Relaxed structures: Fm-3m Mg2Ge(110) on P212121 Ag2SiO3(011)

2 cells of Mg2Ge(110) on 1 of Ag2SiO3(011), with [1-10] along [100]; the film is strained by +1.5% and −4.1% in the plane and +0.7% along its normal. The learned potential PET-MAD placed the film on the substrate, for up to three pairs of terminations. DFT then relaxed up to 6 Å on each side of the interface, with the rest of the substrate held and the rest of the film rigid, and the same atoms of each slab alone.

The interface (32 Ag, 20 Ge, 40 Mg, 48 O and 16 Si atoms), relaxed in r2SCAN+rVV10:
156
Lattice="4.551 0 0 0 12.1664 0 0 0 57.6" pbc="T T F"
Ag 0.287 8.115 6.95
Ag 4.371 3.546 6.976
O 4.254 0.268 7.212
O 0.191 6.083 7.313
O 0.984 10.034 7.275
Ag 2.677 1.463 7.766
Si 0.278 11.234 8.082
Ag 2.411 8.595 8.462
O 1.278 2.842 8.59
O 3 4.776 8.576
Si 4.192 5.878 8.804
O 3.707 10.571 9.137
O 1.406 11.855 9.15
Si 1.903 4.03 9.514
O 3.62 7.138 9.659
O 0.741 5.157 9.812
Ag 4.427 1.774 9.981
Si 2.536 11.179 10.126
Ag 0.465 8.568 10.59
O 2.537 3.501 10.88
O 3.203 0.213 11.002
O 1.936 10.04 11.085
Ag 2.399 6.651 11.603
Ag 1.829 1.544 12.036
Ag 4.105 4.401 12.039
Ag 0.098 11.482 12.415
O 4.137 8.018 12.885
O 0.928 5.716 13.137
O 0.414 2.526 13.3
Ag 2.722 9.54 13.381
Si 0.231 6.968 13.91
Ag 2.177 4.149 14.192
O 1.348 11.019 14.247
O 3.176 0.788 14.254
Si 4.32 1.916 14.635
O 1.375 7.709 14.842
O 3.651 6.378 14.956
Si 2.044 0.004 15.164
O 0.9 1.132 15.545
O 3.623 3.067 15.552
Ag 4.453 9.937 15.607
Si 2.507 7.118 15.888
Ag 0.446 4.546 16.418
O 2.69 11.56 16.498
O 3.203 8.37 16.661
O 1.861 6.069 16.914
Ag 2.374 2.605 17.384
Ag 4.105 0.376 17.763
Ag 1.829 9.686 17.76
Ag 0.098 7.457 18.14
O 4.137 3.993 18.609
O 0.928 1.691 18.862
O 0.414 10.668 19.025
Ag 2.722 5.515 19.105
Si 0.231 2.943 19.635
Ag 2.177 0.124 19.917
O 1.348 6.995 19.971
O 3.176 8.93 19.978
Si 4.32 10.058 20.36
O 1.375 3.684 20.567
O 3.651 2.353 20.681
Si 2.044 8.146 20.888
Ag 4.453 5.913 21.331
O 0.9 9.273 21.269
O 3.623 11.209 21.276
Si 2.507 3.093 21.613
Ag 0.446 0.521 22.142
O 2.69 7.536 22.223
O 3.203 4.346 22.386
O 1.861 2.044 22.638
Ag 2.374 10.746 23.108
Ag 1.829 5.661 23.485
Ag 4.105 8.518 23.487
Ag 0.192 3.372 23.915
O 0.161 6.486 24.417
O 4.014 0.132 24.474
O 0.752 9.99 24.602
Ag 2.682 1.71 25.047
Ag 2.019 8.488 25.433
Si 0.097 11.208 25.448
O 3.115 4.842 25.739
Si 4.166 6.098 25.858
O 1.295 3.035 26.117
O 3.439 7.363 26.548
O 1.232 11.796 26.471
O 3.547 10.633 26.564
Si 1.933 4.367 26.772
O 0.818 5.566 26.843
Si 2.471 11.495 27.48
Ag 0.476 1.821 27.81
O 2.927 0.766 28.027
Ag 1.905 7.36 28.166
Ag 4.349 9.018 28.179
O 2.537 4.259 28.285
O 2.237 10.616 28.836
Mg 2.76 2.504 29.146
Mg 2.732 5.556 29.886
Ge 0.256 7.321 30.141
Mg 2.382 9.109 30.166
Mg 2.685 12.126 30.162
Ge 0.454 1.533 30.389
Ag 0.465 4.18 30.45
Ge 2.596 4.508 32.529
Mg 0.288 8.995 32.481
Ge 2.594 10.53 32.466
Mg 0.339 12.071 32.488
Mg 0.333 6.001 32.611
Mg 0.294 2.898 32.699
Ge 0.311 1.384 34.842
Mg 2.581 2.951 34.809
Mg 2.592 6.027 34.79
Ge 0.314 7.555 34.814
Mg 2.587 9.05 34.79
Mg 2.591 12.054 34.78
Mg 0.313 2.958 37.07
Ge 2.589 4.479 37.07
Mg 0.313 5.999 37.07
Mg 0.313 9.041 37.07
Ge 2.589 10.562 37.07
Mg 0.313 12.083 37.07
Ge 0.313 1.437 39.329
Mg 2.589 2.958 39.329
Mg 2.589 5.999 39.329
Ge 0.313 7.52 39.329
Mg 2.589 9.041 39.329
Mg 2.589 12.083 39.329
Mg 0.313 2.958 41.587
Ge 2.589 4.479 41.587
Mg 0.313 5.999 41.587
Mg 0.313 9.041 41.587
Ge 2.589 10.562 41.587
Mg 0.313 12.083 41.587
Ge 0.313 1.437 43.846
Mg 2.589 2.958 43.846
Mg 2.589 5.999 43.846
Ge 0.313 7.52 43.846
Mg 2.589 9.041 43.846
Mg 2.589 12.083 43.846
Mg 0.313 2.958 46.105
Ge 2.589 4.479 46.105
Mg 0.313 5.999 46.105
Mg 0.313 9.041 46.105
Ge 2.589 10.562 46.105
Mg 0.313 12.083 46.105
Ge 0.314 1.437 48.401
Mg 2.59 2.981 48.393
Mg 2.591 5.978 48.392
Ge 0.314 7.521 48.401
Mg 2.59 9.064 48.393
Mg 2.591 12.061 48.392
Mg 0.314 5.902 50.55
Mg 0.314 11.985 50.55
Mg 0.314 3.057 50.552
Mg 0.314 9.14 50.552
Ge 2.591 4.481 50.678
Ge 2.591 10.564 50.678

The strained slab of Fm-3m Mg2Ge(110) alone (20 Ge and 40 Mg atoms), relaxed in r2SCAN+rVV10:
60
Lattice="4.551 0 0 0 12.1664 0 0 0 33.6" pbc="T T F"
Ge 0.317 1.426 6.549
Ge 0.316 7.509 6.549
Mg 2.592 0 6.697
Mg 2.592 2.851 6.697
Mg 2.591 6.083 6.697
Mg 2.592 8.934 6.697
Mg 0.316 2.921 8.865
Ge 2.591 4.467 8.853
Mg 0.316 6.014 8.864
Mg 0.316 9.004 8.865
Ge 2.592 10.55 8.853
Mg 0.316 12.097 8.864
Mg 2.591 2.936 11.146
Mg 2.591 5.998 11.145
Mg 2.59 9.019 11.146
Mg 2.591 12.081 11.145
Ge 0.315 1.425 11.161
Ge 0.315 7.508 11.161
Mg 0.314 2.946 13.404
Ge 2.589 4.466 13.404
Mg 0.314 5.987 13.404
Mg 0.314 9.029 13.404
Ge 2.589 10.55 13.404
Mg 0.314 12.07 13.404
Ge 0.314 1.425 15.662
Mg 2.589 2.946 15.662
Mg 2.589 5.987 15.662
Ge 0.314 7.508 15.662
Mg 2.589 9.029 15.662
Mg 2.589 12.07 15.662
Mg 0.314 2.946 17.921
Ge 2.589 4.466 17.921
Mg 0.314 5.987 17.921
Mg 0.314 9.029 17.921
Ge 2.589 10.55 17.921
Mg 0.314 12.07 17.921
Ge 0.314 1.425 20.18
Mg 2.589 2.946 20.18
Mg 2.589 5.987 20.18
Ge 0.314 7.508 20.18
Mg 2.589 9.029 20.18
Mg 2.589 12.07 20.18
Mg 0.314 2.946 22.439
Ge 2.589 4.466 22.439
Mg 0.314 5.987 22.439
Mg 0.314 9.029 22.439
Ge 2.589 10.55 22.439
Mg 0.314 12.07 22.439
Ge 0.315 1.425 24.735
Mg 2.591 2.968 24.727
Mg 2.592 5.966 24.726
Ge 0.315 7.508 24.735
Mg 2.591 9.052 24.727
Mg 2.592 12.049 24.726
Mg 0.315 3.044 26.886
Mg 0.315 5.89 26.884
Mg 0.315 9.128 26.886
Mg 0.315 11.973 26.884
Ge 2.592 4.468 27.011
Ge 2.592 10.552 27.011

The interface (32 Ag, 20 Ge, 40 Mg, 48 O and 16 Si atoms), relaxed in r2SCAN+rVV10:
156
Lattice="4.551 0 0 0 12.1664 0 0 0 57.6" pbc="T T F"
Ag 2.48 10.631 6.712
Ag 2.22 6.231 6.924
O 0.06 6.269 7.382
O 4.108 11.939 7.355
O 0.822 9.606 7.654
Ag 2.729 1.306 7.969
Si 0.183 10.886 8.416
O 3.141 4.556 8.634
O 1.329 2.659 8.823
Ag 2.147 8.26 8.755
Si 4.229 5.767 8.867
O 1.307 11.644 9.354
O 3.595 10.332 9.485
Si 1.986 3.905 9.6
O 0.882 5.129 9.781
O 3.561 6.944 9.805
Ag 4.419 1.723 10.171
Si 2.433 11.062 10.409
Ag 0.338 8.42 10.871
O 2.575 3.521 11.047
O 3.132 0.151 11.164
O 1.778 9.99 11.398
Ag 2.326 6.505 11.697
Ag 1.829 1.544 12.227
Ag 4.105 4.401 12.23
Ag 0.098 11.482 12.606
O 4.137 8.018 13.076
O 0.928 5.716 13.329
O 0.414 2.526 13.492
Ag 2.722 9.54 13.572
Si 0.231 6.968 14.101
O 3.176 0.788 14.445
Ag 2.177 4.149 14.383
O 1.348 11.019 14.438
Si 4.32 1.916 14.826
O 1.375 7.709 15.034
O 3.651 6.378 15.148
Si 2.044 0.004 15.355
O 0.9 1.132 15.736
O 3.623 3.067 15.743
Ag 4.453 9.937 15.798
Si 2.507 7.118 16.08
Ag 0.446 4.546 16.609
O 2.69 11.56 16.689
O 3.203 8.37 16.852
O 1.861 6.069 17.105
Ag 2.374 2.605 17.575
Ag 4.105 0.376 17.954
Ag 1.829 9.686 17.951
Ag 0.098 7.457 18.331
O 4.137 3.993 18.8
O 0.928 1.691 19.053
O 0.414 10.668 19.216
Ag 2.722 5.515 19.296
Si 0.231 2.943 19.826
Ag 2.177 0.124 20.108
O 1.348 6.995 20.162
O 3.176 8.93 20.169
Si 4.32 10.058 20.551
O 1.375 3.684 20.758
O 3.651 2.353 20.872
Si 2.044 8.146 21.079
Ag 4.453 5.913 21.522
O 0.9 9.273 21.461
O 3.623 11.209 21.467
Si 2.507 3.093 21.804
Ag 0.446 0.521 22.333
O 2.69 7.536 22.414
O 3.203 4.346 22.577
O 1.861 2.044 22.83
Ag 2.374 10.746 23.299
Ag 1.829 5.661 23.676
Ag 4.105 8.518 23.678
Ag 0.204 3.36 24.136
O 3.978 0.037 24.513
O 0.303 6.646 24.804
O 0.832 9.896 24.76
Ag 2.697 1.682 25.209
Si 0.13 11.162 25.496
Ag 2.054 8.4 25.797
O 3.253 4.827 25.914
Si 4.252 6.118 26.181
O 1.357 3.082 26.316
O 1.271 11.856 26.423
O 3.585 10.575 26.611
Si 2.052 4.374 26.958
O 3.374 7.179 27.048
O 0.96 5.622 27.123
Si 2.508 11.539 27.427
O 3.052 0.788 27.904
Ag 0.41 2.134 28.121
Ag 0.021 9.079 28.225
O 2.662 4.467 28.468
Mg 2.388 6.522 28.714
O 2.115 10.759 28.805
Mg 2.515 0.477 29.83
Mg 2.528 3.38 30.11
Mg 2.4 9.292 30.163
Ge 0.179 7.679 30.296
Ag 0.256 5.051 30.451
Ge 0.244 1.844 30.582
Ag 0.155 11.135 30.559
Ge 2.45 10.893 32.545
Ge 2.437 4.86 32.61
Mg 0.173 9.296 32.629
Mg 0.18 0.347 32.796
Mg 0.171 3.332 32.754
Mg 0.147 6.386 32.757
Mg 2.437 0.251 34.949
Mg 2.43 3.309 34.911
Mg 2.425 6.342 34.925
Mg 2.435 9.388 34.901
Ge 0.156 1.777 35.005
Ge 0.155 7.882 34.969
Mg 0.157 0.255 37.213
Mg 0.157 3.296 37.213
Ge 2.432 4.817 37.213
Mg 0.157 6.338 37.213
Mg 0.157 9.379 37.213
Ge 2.432 10.9 37.213
Mg 2.432 0.255 39.472
Ge 0.157 1.775 39.472
Mg 2.432 3.296 39.472
Mg 2.432 6.338 39.472
Ge 0.157 7.859 39.472
Mg 2.432 9.379 39.472
Mg 0.157 0.255 41.731
Mg 0.157 3.296 41.731
Ge 2.432 4.817 41.731
Mg 0.157 6.338 41.731
Mg 0.157 9.379 41.731
Ge 2.432 10.9 41.731
Mg 2.432 0.255 43.99
Ge 0.157 1.775 43.99
Mg 2.432 3.296 43.99
Mg 2.432 6.338 43.99
Ge 0.157 7.859 43.99
Mg 2.432 9.379 43.99
Mg 0.157 0.255 46.249
Mg 0.157 3.296 46.249
Ge 2.432 4.817 46.249
Mg 0.157 6.338 46.249
Mg 0.157 9.379 46.249
Ge 2.432 10.9 46.249
Mg 2.435 0.233 48.536
Ge 0.157 1.776 48.544
Mg 2.434 3.319 48.536
Mg 2.435 6.316 48.536
Ge 0.157 7.859 48.544
Mg 2.434 9.402 48.536
Mg 0.158 0.157 50.693
Mg 0.158 3.395 50.696
Mg 0.158 6.24 50.693
Mg 0.158 9.478 50.696
Ge 2.435 4.819 50.821
Ge 2.435 10.902 50.821
